Relaxed structures: Hf3Ca on amorphous HfO2

The learned potential PET-MAD made the oxide and the electrode by melting and quenching. DFT then relaxed the atoms toward forces of 0.1 eV/Å.

A periodic stack of oxide and electrode (Ca11Hf75O84), relaxed in r2SCAN:
170
Lattice="10.5 0 0 0 10.5 0 0 0 24.7283" pbc="T T T"
O 7.145 1.24 0
O 6.538 5.45 0.211
O 1.67 6.425 0.191
O 4.601 4.062 0.293
Hf 3.348 2.347 0.409
Hf 6.667 3.236 0.485
O 8.575 4.146 0.571
Hf 5.935 7.392 0.891
O 9.563 8.834 0.856
Hf 5.562 0.266 0.968
O 4.466 9.047 0.994
O 1.755 8.889 1.078
O 7.037 9.397 1.133
Hf 0.355 3.967 1.388
O 2.37 3.743 1.479
O 9.997 5.898 1.475
Hf 0.331 10.37 1.477
O 5.288 2.189 1.614
O 3.912 6.729 1.572
O 7.836 6.921 1.629
O 2.956 1.014 1.818
O 0.145 2.031 1.856
Hf 1.039 7.192 2.092
Hf 3.833 4.924 2.416
O 7.423 3.036 2.528
O 9.048 0.107 2.622
Hf 8.071 5.032 2.575
Hf 8.252 8.694 2.704
O 5.944 5.175 2.821
O 1.563 5.432 3.028
O 5.975 7.911 2.994
O 5.579 0.175 3.058
O 9.666 3.97 3.328
O 10.221 8.229 3.291
Hf 4.174 8.933 3.265
O 1.043 0.163 3.443
Hf 9.73 1.719 3.737
Hf 6.093 2.165 3.692
O 3.984 3.036 3.702
O 2.335 8.041 3.695
Hf 2.564 1.537 3.832
O 8.071 6.239 4.116
O 4.025 5.637 4.343
O 1.013 2.727 4.46
Hf 5.935 6.49 4.533
O 3.477 10.367 4.467
O 7.825 1.535 4.657
O 7.913 8.727 4.75
Hf 0.529 4.771 4.761
Hf 0.738 9.148 4.941
O 4.62 8.05 5.177
O 10.086 0.459 5.312
O 5.987 3.504 5.286
O 0.651 6.903 5.434
Hf 4.044 3.836 5.808
Hf 2.84 6.884 5.76
O 2.123 4.838 5.918
Hf 8.209 10.366 5.908
O 3.27 1.803 5.992
Hf 8.847 7.048 5.956
O 9.526 5.041 6.107
O 6.921 6.367 6.289
O 2.246 8.94 6.347
O 6.17 10.438 6.45
O 9.799 8.826 6.459
Hf 4.186 10.269 6.476
O 4.344 5.663 6.818
Ca 7.552 4.12 6.9
Ca 0.504 5.648 7.932
Hf 2.623 2.008 8.039
Ca 5.688 7.244 7.972
Hf 2.276 8.617 8.478
Hf 9.48 9.124 8.546
Hf 3.6 4.766 8.624
Hf 6.827 10.435 8.556
Hf 9.313 1.583 8.877
Hf 5.56 2.569 9.091
Hf 4.21 10.446 9.588
Hf 0.891 3.38 9.992
Hf 8.418 6.57 10.033
Hf 1.216 0.318 10.217
Hf 5.753 5.052 10.868
Hf 2.842 6.203 11.014
Hf 3.458 2.726 11.093
Hf 0.204 8.098 11.223
Hf 6.244 8.209 11.252
Hf 8.821 10.394 11.304
Hf 8.287 3.163 11.516
Hf 6.003 1.046 11.692
Hf 10.499 5.253 11.882
Hf 3.251 9.108 12.055
Hf 0.614 2.041 12.609
Hf 7.62 5.757 12.976
Hf 4.646 6.554 13.338
Hf 5.74 3.438 13.463
Hf 1.691 7.088 13.516
Hf 2.412 4.233 13.568
Hf 8.538 8.48 13.585
Hf 3.493 1.232 13.685
Hf 0.409 9.953 13.673
Hf 8.141 1.21 13.909
Hf 5.606 9.467 13.858
Hf 9.766 3.928 14.195
Ca 10.448 6.666 15.992
Ca 3.072 8.929 16.016
Ca 6.45 6.928 16.088
Ca 0.88 1.937 16.338
Ca 5.789 1.209 16.54
Ca 8.163 3.709 16.798
Ca 3.12 4.784 16.916
Ca 9.011 9.684 17.178
O 7.01 5.442 17.83
O 7.031 8.34 17.873
O 9.976 7.519 18.101
O 4.781 0.198 18.368
O 1.874 1.897 18.423
O 9.635 2.793 18.402
O 1.707 4.68 18.713
Hf 8.168 6.915 18.84
O 4.257 3.654 18.999
Hf 6.233 9.629 19.236
Hf 0.973 6.577 19.342
O 9.548 0.167 19.358
Hf 3.6 1.548 19.38
Hf 8.145 1.694 19.382
Hf 6.167 4.351 19.373
Hf 0.699 3.196 19.602
O 9.638 5.576 19.739
O 3.079 6.656 20.001
O 7.203 5.966 20.298
O 8.05 8.455 20.282
O 1.02 8.346 20.425
O 3 10.334 20.438
O 6.903 0.544 20.532
O 7.483 3.334 20.572
Hf 3.209 4.657 20.644
O 2.375 2.655 20.817
O 5.295 8.469 20.84
Hf 10.059 9.629 20.936
O 1.248 5.188 21.084
Hf 3.15 8.381 21.1
O 5.133 4.843 21.179
O 4.673 1.628 21.319
O 10.012 3.187 21.365
Hf 8.646 4.864 21.363
O 0.764 0.494 21.837
Hf 6.999 8.03 22.04
Hf 3.046 0.848 22.297
Hf 6.44 1.331 22.429
O 9.025 8.904 22.522
O 8.56 1.178 22.559
O 7.303 5.876 22.647
O 2.288 7.246 22.62
O 3.205 4.625 22.775
O 9.796 5.828 22.89
Hf 10.431 1.934 22.985
O 3.227 9.462 22.954
O 6.534 9.845 22.979
Hf 1.332 5.46 23.107
O 6.414 3.299 23.192
Hf 5.23 5.061 23.219
O 2.008 1.799 23.733
O 4.834 7.063 23.759
O 4.586 1.155 23.917
O 0.479 3.767 24.1
O 7.433 7.831 24.08
Hf 8.369 9.918 24.177
Hf 3.029 7.956 24.418
O 10.091 0.579 24.482
Hf 8.512 6.132 24.461

A periodic stack of oxide and electrode (Ca11Hf75O84), relaxed in r2SCAN:
170
Lattice="10.5 0 0 0 10.5 0 0 0 24.5654" pbc="T T T"
O 8.913 0.139 0.144
O 0.466 1.859 0.122
O 0.747 8.736 0.074
Hf 1.53 0.107 0.202
Hf 7.704 3.403 0.387
O 9.584 6.877 0.416
O 7.522 8.667 0.374
O 7.095 5.353 0.513
Hf 4.989 5.485 0.532
O 3.316 7.17 0.495
Hf 1.227 6.881 0.761
O 5.834 1.127 1.03
Hf 4.162 2.514 1.096
Hf 7.755 7.002 1.459
O 1.072 5.059 1.604
O 2.821 9.816 1.583
O 2.242 2.829 1.777
O 5.689 7.029 1.799
Hf 9.334 1.283 1.913
Hf 4.436 8.632 1.857
O 0.602 0.243 2.096
O 4.564 4.379 2.133
O 7.563 2.721 2.287
O 10.008 3.091 2.629
O 1.004 7.657 2.638
O 7.946 10.488 2.738
O 5.32 9.909 3.042
Hf 6.36 1.253 3.128
O 4.476 2.092 3.1
O 7.704 5.406 3.123
O 8.393 7.802 3.237
Hf 1.262 3.754 3.286
Hf 1.635 9.551 3.343
O 3.469 8.202 3.7
Hf 8.545 3.696 4.095
Hf 4.619 3.968 4.128
Hf 10.238 7.088 4.133
O 10.317 5.058 4.224
O 2.732 4.865 4.31
O 8.949 1.561 4.412
O 10.404 9.299 4.402
O 6.442 3.015 4.619
Hf 8.255 9.598 4.61
Hf 7.137 6.502 4.707
O 2.711 0.026 4.752
O 5.169 5.832 4.808
Hf 4.7 9.608 5.026
O 6.42 0.454 5.055
O 1.22 2.584 5.117
O 6.536 8.443 5.167
Hf 3.262 6.717 5.326
O 1.286 7.125 5.423
O 8.895 7.517 5.638
O 7.941 5 5.72
O 4.064 2.979 5.91
Hf 2.533 1.501 6.291
Hf 9.692 1.563 6.256
Ca 0.772 4.74 6.343
O 4.059 8.229 6.331
Hf 5.844 1.963 6.423
O 8.781 10.128 6.482
O 4.412 0.441 6.616
Ca 0.28 8.76 6.82
O 0.875 0.48 6.969
O 7.761 2.007 7.1
Hf 8.174 4.045 7.496
Ca 7.716 8.099 7.555
Ca 4.062 4.477 7.915
Ca 4.205 9.236 8.388
Hf 0.722 0.761 9.109
Ca 7.598 0.815 9.081
Hf 0.583 3.737 9.41
Hf 1.851 6.655 9.382
Hf 6.519 5.437 9.664
Hf 9.341 6.154 9.706
Hf 3.079 2.099 9.901
Hf 10.22 8.807 10.541
Hf 7.146 8.132 10.929
Hf 8.506 3.358 10.972
Hf 5.641 2.953 11.157
Hf 2.755 9.981 11.184
Hf 2.94 4.542 11.393
Hf 4.469 7.081 11.426
Hf 0.819 2.017 11.864
Hf 8.562 0.411 12.08
Hf 1.719 7.286 12.285
Hf 10.093 5.257 12.354
Hf 5.705 0.093 12.57
Hf 6.815 5.375 12.594
Hf 3.546 1.982 13.266
Hf 8.912 8.018 13.274
Hf 0.549 9.821 13.272
Hf 9.306 2.783 13.854
Hf 3.361 9.21 13.868
Hf 3.974 5.502 13.962
Hf 6.058 7.873 14.038
Hf 6.432 2.562 14.253
Hf 1.227 4.355 14.515
Hf 7.845 10.486 14.923
Hf 8.764 5.647 15.11
Hf 0.777 7.263 15.195
Hf 4.984 0.333 15.636
Ca 1.162 0.875 15.782
Ca 3.755 7.472 16.765
Ca 3.631 3.289 16.907
Ca 9.239 3.209 17.085
O 1.593 7.35 17.201
Ca 7.113 8.226 17.186
O 4.289 0.925 17.627
O 1.311 10.385 17.792
O 3.405 5.423 17.98
Hf 0.327 8.668 18.137
Hf 1.38 5.493 18.209
O 5.283 3.421 18.473
O 7.97 2.384 18.628
O 5.18 7.618 18.616
O 8.838 8.366 18.571
Hf 6.095 1.576 18.724
O 2.025 2.629 18.68
Hf 5.237 5.377 18.847
Hf 2.669 0.739 18.957
O 10.121 4.11 19.047
Hf 8.916 6.35 19.254
O 0.373 6.909 19.32
O 6.664 10.066 19.465
O 7.149 5.198 19.761
Hf 4.838 9.077 19.945
O 2.747 9.167 19.881
O 10.366 9.608 20.142
O 4.386 0.656 20.225
Hf 8.268 3.481 20.297
O 1.971 4.863 20.311
Hf 0.967 3.098 20.44
Hf 8.333 9.39 20.406
O 7.651 7.546 20.503
O 6.685 2.234 20.672
O 1.834 1.188 20.831
O 4.703 5.547 20.759
O 9.355 5.28 21.074
O 9.659 2.394 21.304
Hf 1.244 8.972 21.522
Hf 6.552 6.279 21.713
O 5.323 8.29 21.662
O 4.048 3.146 21.886
Hf 2.967 5.092 22.037
O 2.562 7.216 22.026
Hf 3.391 1.223 22.166
O 10.284 7.767 22.246
O 7.183 4.384 22.256
Hf 5.942 2.803 22.401
O 1.55 3.421 22.423
O 8.037 9.852 22.385
O 5.308 0.831 22.781
O 2.784 9.756 22.796
Hf 9.584 5.766 22.943
O 0.264 10.405 22.877
O 7.938 6.941 23.02
O 4.973 6.216 23.172
Hf 3.981 8.076 23.185
Hf 9.523 1.618 23.29
O 7.501 1.921 23.475
O 1.089 5.677 23.59
Hf 9.286 8.769 23.771
O 9.516 3.908 23.9
Hf 6.657 10.46 24.138
O 3.03 1.51 24.191
O 3.275 4.378 24.3
O 5.614 3.469 24.438
Hf 1.342 3.747 24.548
O 5.041 9.208 24.512

A periodic stack of oxide and electrode (Ca11Hf75O84), relaxed in r2SCAN:
170
Lattice="10.5 0 0 0 10.5 0 0 0 25.5461" pbc="T T T"
Hf 3.096 9.26 0.061
Hf 5.46 7.025 0.324
Hf 8.508 9.511 0.29
O 1.829 0.434 0.556
O 1.412 5.559 0.86
O 6.774 8.65 0.85
O 9.646 7.93 0.986
O 4.37 0.36 1.089
O 7.157 0.756 1.129
O 1.564 8.306 1.242
O 4.173 5.527 1.26
O 6.993 5.784 1.31
O 10.429 2.29 1.52
O 5.642 2.934 1.542
O 9.35 4.789 1.622
O 4.238 8.266 1.637
O 2.733 2.898 1.747
Hf 0.799 4.048 2.145
O 9.211 10.15 2.115
Hf 2.747 6.851 2.151
Hf 2.654 0.972 2.432
Hf 5.797 9.85 2.377
Hf 4.451 3.957 2.632
Hf 8.424 1.482 2.708
Hf 10.407 8.565 2.806
Hf 7.947 5.397 3.135
O 1.327 10.088 3.133
O 2.532 4.88 3.2
O 1.072 7.019 3.392
O 8.121 3.344 3.509
O 4.106 0.022 3.597
O 8.851 7.167 3.581
O 6.804 0.744 3.728
O 5.834 5.214 3.713
O 5.818 8.521 3.776
O 0.025 4.535 3.915
O 1.946 1.895 4.188
O 4.466 2.783 4.326
O 3.48 7.081 4.274
O 9.584 1.365 4.474
Hf 1.551 5.702 4.889
O 10.097 9.171 4.921
Hf 4.236 8.949 4.972
Hf 1.137 0.168 5.131
Hf 9.366 3.365 5.321
O 8.251 5.342 5.349
Hf 5.807 1.576 5.387
Hf 4.955 5.931 5.393
Hf 9.059 7.369 5.665
Hf 2.817 2.893 5.767
O 7.72 8.92 5.774
O 2.406 9.28 5.84
O 3.254 4.957 5.886
O 7.614 2.085 6.121
O 0.896 3.915 6.064
Hf 8.9 0.128 6.157
O 0.485 6.747 6.203
O 5.243 10.344 6.229
O 5.088 7.682 6.395
O 2.066 1.258 6.718
O 4.502 2.419 6.834
O 5.781 4.993 6.902
Hf 6.643 8.694 7.411
Hf 7.687 5.222 7.521
Ca 1.219 8.399 7.599
Hf 0.489 1.391 8.041
Hf 0.109 4.599 7.96
Ca 4.021 0.66 8.118
Hf 8.337 2.455 8.202
Ca 4.568 4.073 8.535
Hf 8.809 7.278 9.057
Hf 8.619 10.201 9.339
Hf 1.34 3.133 10.184
Hf 8.849 4.466 10.546
Hf 6.609 2.057 10.588
Ca 1.902 6.445 10.902
Ca 1.637 10.397 10.897
Ca 5.704 9.349 11.095
Hf 9.335 1.721 11.6
Ca 5.886 5.899 11.892
Hf 3.826 2.756 12.052
Ca 9.308 8.388 12.176
Hf 0.728 3.961 12.73
Hf 6.88 3.167 13.234
Hf 3.089 8.821 13.274
Hf 7.619 0.233 13.716
Hf 8.812 5.377 13.928
Hf 1.83 1.276 14.013
Hf 4.713 0.591 14.175
Hf 0.817 7.17 14.367
Hf 3.49 6.274 14.522
Hf 9.472 2.412 14.733
Hf 5.658 8.273 14.673
Hf 3.984 3.278 15.015
Hf 8.521 7.807 15.341
Hf 1.085 4.267 15.412
Hf 10.293 9.989 15.358
Hf 6.151 5.442 15.579
Hf 6.576 2.401 15.999
Hf 2.686 9.358 16.121
Hf 1.091 1.612 16.893
Hf 4.162 1.204 17.25
Ca 8.76 4.639 17.56
Ca 7.611 10.168 17.572
Hf 4.766 3.906 18.007
Ca 2.035 6.459 17.986
O 2.739 8.653 18.349
O 0.158 7.754 18.567
Hf 0.786 9.659 18.758
O 4.493 0.353 19.149
O 0.618 1.62 19.076
O 8.712 3.237 19.336
O 3.084 4.058 19.364
O 8.216 5.904 19.492
O 7.441 0.901 19.585
Hf 2.628 1.915 19.623
O 9.417 9.987 19.606
O 6.012 4.036 19.745
Hf 6.129 6.393 19.688
O 6.105 8.447 19.659
Hf 4.044 9.037 19.882
Hf 9.369 1.551 20.137
Hf 5.705 1.895 20.117
O 1.161 5.825 20.199
O 4.102 6.696 20.15
Hf 10.08 7.019 20.286
O 2.074 10.366 20.318
Hf 8.014 4.306 20.863
Hf 2.854 5.158 20.927
Hf 7.584 9.658 20.931
O 8.482 7.896 21.163
O 5.809 0.096 21.342
O 3.898 1.967 21.263
O 0.613 8.325 21.445
O 6.609 5.716 21.723
O 9.399 2.981 21.835
O 1.646 3.584 21.823
O 8.678 0.554 21.936
O 9.403 5.588 21.927
O 3.662 9.076 21.925
O 6.788 2.963 22.032
Hf 1.737 9.651 22.297
O 3.968 4.377 22.44
O 6.921 8.727 22.831
Hf 3.057 2.412 23.058
Hf 0.205 4.352 23.063
Hf 8.278 7.182 23.054
Hf 5.268 9.872 23.139
O 1.389 1.03 23.176
Hf 5.781 4.579 23.303
Hf 8.202 1.922 23.385
O 1.586 5.871 23.635
O 3.933 0.681 24.02
O 6.596 0.771 24.038
O 9.36 8.418 24.152
O 1.702 8.797 24.154
O 4.655 5.936 24.322
O 7.065 6.111 24.318
O 9.589 3.212 24.389
O 9.661 5.837 24.449
O 4.401 3.213 24.515
O 1.681 3.34 24.5
O 7.032 3.4 24.634
O 4.757 8.597 24.632
O 9.321 0.669 24.783
Hf 2.943 5.105 24.96
Hf 0.613 7.296 25.116
Hf 0.538 1.641 25.167
Hf 5.486 1.726 25.513
Hf 8.264 4.847 25.507
